Relaxed surfaces of Tl2Mn2O7 (Fd-3m)

Miller indices refer to the conventional cell with roughly a = 9.9 Å. A slab's termination, or an adsorbate's site, needn't be the most stable one. Unless it was free, the lattice is the bulk crystal's, which may come from another functional.

A (111) slab (8 Mn, 28 O and 8 Tl atoms, net moment 22.1 μB), relaxed in r2SCAN with the first 18 atoms held:
44
Lattice="7.0026 0 0 -3.5013 6.0645 0 0 0 24.4058" pbc="T T F"
O 0.355 2.227 10.639
O 3.146 2.227 10.639
O 1.751 4.643 10.639
Mn 1.751 1.011 11.064
Tl 5.252 1.011 11.064
Mn 0 4.043 11.064
Mn 3.501 4.043 11.064
O -1.751 3.443 11.488
O -3.146 5.859 11.488
O -0.355 5.859 11.488
O 1.751 1.421 12.918
O 0.355 3.838 12.918
O 3.146 3.838 12.918
O 5.252 1.011 13.208
Tl 0 0 13.923
Tl 3.501 0 13.923
Tl -1.751 3.032 13.923
Mn 1.751 3.032 13.923
O 1.751 3.032 7.334
O -1.751 3.439 7.327
O -3.149 5.861 7.327
O -0.352 5.861 7.327
Mn -1.751 5.054 8.105
Tl 0.045 2.048 8.195
Tl 3.456 2.048 8.195
Tl 1.751 5.001 8.195
O 5.252 1.011 8.892
O 1.751 0.601 9.276
O -0.355 4.248 9.276
O 3.856 4.248 9.276
O -1.751 5.054 14.756
O 0.297 2.193 14.941
O 3.205 2.193 14.941
O 1.751 4.711 14.941
O 3.901 0.231 16.712
O 6.603 0.231 16.712
Mn 0.056 2.054 16.714
Mn 3.446 2.054 16.714
O 5.252 2.57 16.712
Mn 1.751 4.99 16.714
O 1.751 1.52 17.184
O 0.441 3.788 17.184
O 3.06 3.788 17.184
Tl -1.751 5.054 17.181

A (111) slab (16 Mn, 56 O and 16 Tl atoms, net moment 46 μB), relaxed in r2SCAN with the first 38 atoms held:
88
Lattice="7.0026 0 0 0 12.1289 0 0 0 25.8352" pbc="T T F"
Tl 1.751 1.011 11.064
Mn 5.252 1.011 11.064
Mn 0 4.043 11.064
Mn 3.501 4.043 11.064
Mn 1.751 7.075 11.064
Tl 5.252 7.075 11.064
Mn 0 10.107 11.064
Mn 3.501 10.107 11.064
O 1.751 3.443 11.488
O 0.355 5.859 11.488
O 3.146 5.859 11.488
O 5.252 9.507 11.488
O 3.857 11.924 11.488
O 6.647 11.924 11.488
O 5.252 1.421 12.918
O 3.857 3.838 12.918
O 6.647 3.838 12.918
O 1.751 7.486 12.918
O 0.355 9.902 12.918
O 3.146 9.902 12.918
O 1.751 1.011 13.208
O 5.252 7.075 13.208
Tl 0 0 13.923
Tl 3.501 0 13.923
Tl 1.751 3.032 13.923
Mn 5.252 3.032 13.923
Tl 0 6.064 13.923
Tl 3.501 6.064 13.923
Mn 1.751 9.097 13.923
Tl 5.252 9.097 13.923
O 1.751 5.054 14.637
O 5.252 11.118 14.637
O 3.857 2.227 14.927
O 6.647 2.227 14.927
O 5.252 4.643 14.927
O 0.355 8.291 14.927
O 3.146 8.291 14.927
O 1.751 10.708 14.927
O 5.251 3.161 7.317
O 1.758 3.35 7.286
O 3.089 5.792 7.25
Tl 6.497 8.614 7.311
O 1.801 9.141 7.259
O 3.763 12.009 7.397
Tl 3.46 2.001 7.959
Tl 0.003 2.311 8.306
Mn 1.904 4.943 8.318
Tl 5.1 5.046 8.26
Tl 3.181 7.879 8.281
Tl 1.849 10.956 8.324
Mn 5.041 11.305 8.539
O 5.199 7.082 8.842
O 1.608 0.915 8.863
O 5.456 0.837 9.128
O 6.596 10.432 9.131
O 3.17 4.154 9.244
O 0.321 4.36 9.191
O 1.684 6.537 9.243
O 3.851 10.053 9.174
O 5.242 4.623 10.649
O 3.843 2.202 10.656
O 6.662 2.253 10.718
O 0.37 8.316 10.705
O 3.128 8.273 10.697
O 1.762 10.705 10.659
O 6.649 6.273 16.199
O 0.374 0.187 16.388
O 1.805 2.672 16.375
O 3.846 6.268 16.439
O 5.203 8.641 16.453
O 3.091 0.232 16.632
Mn 3.612 2.08 16.692
Mn 5.321 5.071 16.734
Mn 6.985 8.033 16.741
Mn 3.397 8.105 16.671
Mn 1.708 11.012 16.687
Mn 0.04 2.06 16.862
Tl 1.832 4.997 16.936
Tl 5.241 11.161 17.102
O 5.239 1.544 17.199
O 3.936 3.839 17.234
O 6.726 3.919 17.2
O 1.741 7.424 17.19
O 0.407 9.826 17.22
O 3.022 9.806 17.185
O 0.54 1.651 18.425
O 5.619 6.135 18.49
O 6.27 7.249 18.489

A (110) slab (12 Mn, 42 O and 12 Tl atoms, net moment 35.9 μB), relaxed in r2SCAN:
66
Lattice="7.0026 0 0 0 9.9032 0 0 0 25.6148" pbc="T T F"
O 0.281 8.578 7.308
O 3.22 8.578 7.308
Tl 5.252 7.261 7.598
Mn 1.751 7.5 7.801
O 0.425 6.165 7.979
O 3.076 6.165 7.979
O 5.252 5.405 9.011
Tl 3.53 0.109 9.116
Tl 6.974 0.109 9.116
O 1.751 1.295 9.085
O 5.252 1.622 9.239
O 1.751 4.364 9.377
Mn 0.065 5.075 9.396
Mn 3.437 5.075 9.396
O 1.751 8.215 9.404
O 5.252 8.642 9.352
O 3.85 3.674 10.612
O 6.654 3.674 10.612
O 0.269 6.228 10.736
O 3.232 6.228 10.736
Tl 1.751 2.462 10.901
Mn 5.252 2.398 10.967
Mn 1.751 7.478 11.143
Tl 5.252 7.603 11.166
O 3.838 1.241 11.395
O 6.666 1.241 11.395
O 0.389 8.666 11.468
O 3.112 8.666 11.468
Mn 0.04 0.054 12.807
Mn 3.462 0.054 12.807
O 1.751 0.762 12.807
O 5.252 3.183 12.807
O 1.751 3.634 12.807
Tl 3.564 4.791 12.807
Tl 6.94 4.791 12.807
O 5.252 6.188 12.807
O 1.751 6.659 12.807
O 5.252 9.243 12.807
O 0.389 8.666 14.147
O 3.112 8.666 14.147
O 3.838 1.241 14.219
O 6.666 1.241 14.219
Tl 5.252 7.603 14.448
Mn 1.751 7.478 14.472
Mn 5.252 2.398 14.648
Tl 1.751 2.462 14.714
O 0.269 6.228 14.879
O 3.232 6.228 14.879
O 3.85 3.674 15.002
O 6.654 3.674 15.002
O 1.751 4.364 16.238
Mn 0.065 5.075 16.219
Mn 3.437 5.075 16.219
O 1.751 8.215 16.21
O 5.252 8.642 16.263
O 5.252 1.622 16.376
Tl 3.53 0.109 16.498
Tl 6.974 0.109 16.498
O 1.751 1.295 16.53
O 5.252 5.405 16.603
O 0.425 6.165 17.636
O 3.076 6.165 17.636
Mn 1.751 7.5 17.814
Tl 5.252 7.261 18.017
O 0.281 8.578 18.307
O 3.22 8.578 18.307

A (211) slab (24 Mn, 84 O and 24 Tl atoms, net moment 71 μB), relaxed in r2SCAN:
132
Lattice="7.0026 0 0 0 17.1529 0 0 0 26.5289" pbc="T T F"
O 2.397 6.851 6.827
Tl 6.441 0.253 7.008
O 0.008 5.777 6.964
O 2.45 2.376 7.488
O 1.161 2.552 7.545
Tl 5.297 5.24 7.935
Mn 1.534 5.488 7.928
O 4.699 7.672 8.017
Mn 3.083 7.82 7.998
O 1.716 12.237 8.005
O 5.232 12.424 7.994
O 1.579 16.303 7.994
Tl 1.67 14.314 8.313
O 3.296 4.65 8.524
O 5.435 3.049 8.555
O 2.698 9.38 8.616
Mn 5.277 14.154 8.686
O 5.355 15.951 8.715
Tl 6.949 11.335 8.984
Mn 3.642 2.783 9.216
O 0.574 4.641 9.248
O 0.217 9.12 9.151
Tl 3.417 11.597 9.214
Mn 0.159 2.788 9.333
O 3.971 1.008 9.37
O 6.791 0.956 9.44
O 2.196 7.072 9.372
O 3.625 13.946 9.428
O 6.829 13.775 9.54
O 1.906 2.423 9.97
Tl 1.911 17.142 9.982
O 5.363 6.336 10.15
Mn 1.736 8.775 10.236
O 5.121 10.696 10.22
Mn 5.318 17.099 10.213
Tl 5.475 8.527 10.349
O 1.764 10.532 10.672
O 1.732 14.799 10.833
O 4.052 3.389 10.884
O 3.874 16.16 11.014
O 6.724 3.188 11.067
O 6.598 16.094 11.134
Tl 3.62 5.805 11.222
Tl 6.988 5.601 11.317
O 3.291 8.304 11.329
Mn 3.445 14.344 11.322
Mn 0.03 14.291 11.369
O 0.591 8.042 11.487
O 3.103 12.514 11.49
O 0.359 12.444 11.635
O 5.258 1.008 11.806
O 5.24 13.841 11.833
O 1.771 0.623 12.162
Mn 5.287 2.816 12.193
O 1.882 5.028 12.161
Tl 5.321 11.468 12.236
Tl 1.796 2.808 12.261
Mn 1.791 11.481 12.303
O 5.328 4.683 12.633
O 5.421 8.978 12.667
O 3.278 10.475 13.041
O 3.176 14.762 13.102
Mn 3.659 8.626 13.207
O 0.487 10.373 13.152
O 0.317 14.692 13.187
Tl 0.017 17.143 13.249
Tl 3.518 0.01 13.28
O 3.819 2.461 13.342
Mn 0.158 8.527 13.322
O 6.678 2.391 13.427
O 3.988 6.78 13.376
O 6.779 6.678 13.488
O 1.92 8.175 13.862
O 1.826 12.47 13.896
Mn 5.292 5.672 14.226
Tl 1.819 5.685 14.293
Mn 1.786 14.337 14.336
Tl 5.297 14.345 14.268
O 5.383 12.125 14.368
O 5.272 16.53 14.367
O 1.739 3.312 14.696
O 1.756 16.145 14.723
O 3.86 4.708 14.894
O 6.604 4.639 15.039
O 4.093 9.111 15.042
Mn 6.946 2.809 15.207
Mn 3.532 2.862 15.16
O 6.793 8.849 15.2
Tl 3.487 11.552 15.211
Tl 0.119 11.348 15.307
O 3.097 1.059 15.395
O 0.372 0.992 15.515
O 3.223 13.965 15.462
O 0.55 13.764 15.645
O 5.234 2.354 15.696
O 5.265 6.621 15.857
Tl 1.974 8.626 16.18
Mn 1.817 0.054 16.316
O 1.619 6.457 16.309
Mn 5.237 8.378 16.293
O 1.862 10.817 16.379
Tl 5.412 0.011 16.547
O 5.407 14.73 16.559
O 3.328 3.378 16.989
O 0.124 3.207 17.101
O 3.29 16.196 17.089
O 5.698 10.081 17.157
Mn 3.661 14.365 17.196
O 0.469 16.145 17.159
Tl 6.918 5.556 17.315
O 4.076 12.512 17.28
Mn 0.141 14.37 17.313
O 3.718 8.033 17.378
Tl 3.447 5.818 17.545
O 1.853 1.202 17.814
Mn 1.776 2.999 17.843
O 6.199 7.773 17.913
O 6.798 12.503 18.005
O 1.934 14.104 17.974
Tl 5.171 2.839 18.216
O 5.08 0.85 18.535
O 1.731 4.729 18.535
O 5.217 4.916 18.524
Mn 6.584 9.333 18.53
O 1.198 9.481 18.512
Mn 5.035 11.665 18.601
Tl 1.796 11.913 18.594
O 4.663 14.601 18.984
O 5.951 14.777 19.041
Tl 2.94 16.9 19.521
O 3.51 11.376 19.565
O 5.898 10.302 19.702

A (331) slab (20 Mn, 70 O and 20 Tl atoms, net moment 59.5 μB), relaxed in r2SCAN with the first 43 atoms held:
110
Lattice="7.0026 0 0 3.5013 15.2619 0 0 0 26.221" pbc="T T F"
Mn 3.501 4.82 11.007
Mn 7.003 4.82 11.007
Mn 5.252 12.45 11.007
Tl 8.753 12.45 11.007
O 1.751 4.104 11.176
O 3.857 11.327 11.637
O 6.647 11.327 11.637
O 5.252 1.694 11.744
O 1.751 1.205 11.859
Tl 0 0 12.143
Tl 3.501 0 12.143
O 3.146 6.345 12.081
O 7.358 6.345 12.081
Mn 1.751 7.631 12.143
Tl 5.252 7.631 12.143
O 3.146 8.917 12.205
O 7.358 8.917 12.205
O 8.753 14.057 12.427
O 5.252 13.568 12.543
O 3.857 3.935 12.649
O 6.647 3.935 12.649
O 8.753 11.158 13.111
Tl 1.751 2.811 13.279
Mn 5.252 2.811 13.279
Mn 3.501 10.442 13.279
Mn 7.003 10.442 13.279
O 5.252 9.727 13.448
O 3.857 1.688 13.909
O 6.647 1.688 13.909
O 1.751 7.317 14.016
O 5.252 6.828 14.131
Tl 3.501 5.623 14.415
Tl 7.003 5.623 14.415
O 3.857 11.967 14.353
O 6.647 11.967 14.353
Mn 5.252 13.254 14.415
Tl 8.753 13.254 14.415
O 3.857 14.54 14.477
O 6.647 14.54 14.477
O 1.751 4.418 14.699
O 5.252 3.929 14.814
O 3.146 9.558 14.921
O 7.358 9.558 14.921
O 5.252 5.354 7.128
O 1.751 5.751 7.263
O 1.751 2.868 7.74
Tl 3.473 4.243 7.68
Tl 7.031 4.243 7.68
O 5.252 2.582 7.983
O 3.214 8.032 8.214
O 7.29 8.032 8.214
O 5.252 14.594 8.322
Tl 5.252 7.007 8.544
O 8.753 14.2 8.483
Mn 1.751 6.899 8.761
Mn 3.512 14.539 8.858
Mn 6.992 14.539 8.858
O 3.144 5.731 9.431
O 7.36 5.731 9.431
O 8.753 10.998 9.473
O 5.252 11.36 9.519
O 3.718 0.832 9.613
O 6.786 0.832 9.613
Mn 5.252 2.165 9.726
Tl 1.751 2.225 9.797
Tl 3.472 9.698 9.783
Tl 7.032 9.698 9.783
O 3.85 3.296 9.976
O 6.654 3.296 9.976
O 5.252 8.487 10.195
O 8.753 7.962 10.329
O 3.754 13.61 10.344
O 6.75 13.61 10.344
O 5.252 5.493 10.87
O 1.751 1.552 15.397
Tl 5.252 8.646 15.436
Mn 8.753 8.48 15.476
Mn 3.493 0.813 15.565
Mn 7.011 0.813 15.565
O 5.252 0.102 15.741
O 3.234 7.3 16.167
O 7.27 7.3 16.167
O 5.252 12.906 16.305
Mn 5.252 3.54 16.535
O 8.753 12.393 16.455
O 3.899 2.34 16.617
O 6.605 2.34 16.617
Tl 1.751 3.49 16.805
O 3.88 4.786 16.883
O 6.624 4.786 16.883
O 8.753 9.497 17.108
O 5.252 10.026 17.078
Tl 3.492 11.333 17.236
Tl 7.012 11.333 17.236
O 3.924 15.258 17.16
O 6.58 15.258 17.16
Mn 5.252 14.074 17.635
Mn 3.445 6.398 17.693
Mn 7.059 6.398 17.693
Tl 8.753 14.245 17.801
O 1.751 5.627 17.857
O 5.252 6.838 18.004
O 3.784 13.188 18.472
O 6.72 13.188 18.472
Mn 8.753 9.002 18.822
O 3.055 7.667 18.899
O 7.449 7.667 18.899
Tl 5.252 8.904 19.077
O 3.204 10.125 19.179
O 7.3 10.125 19.179
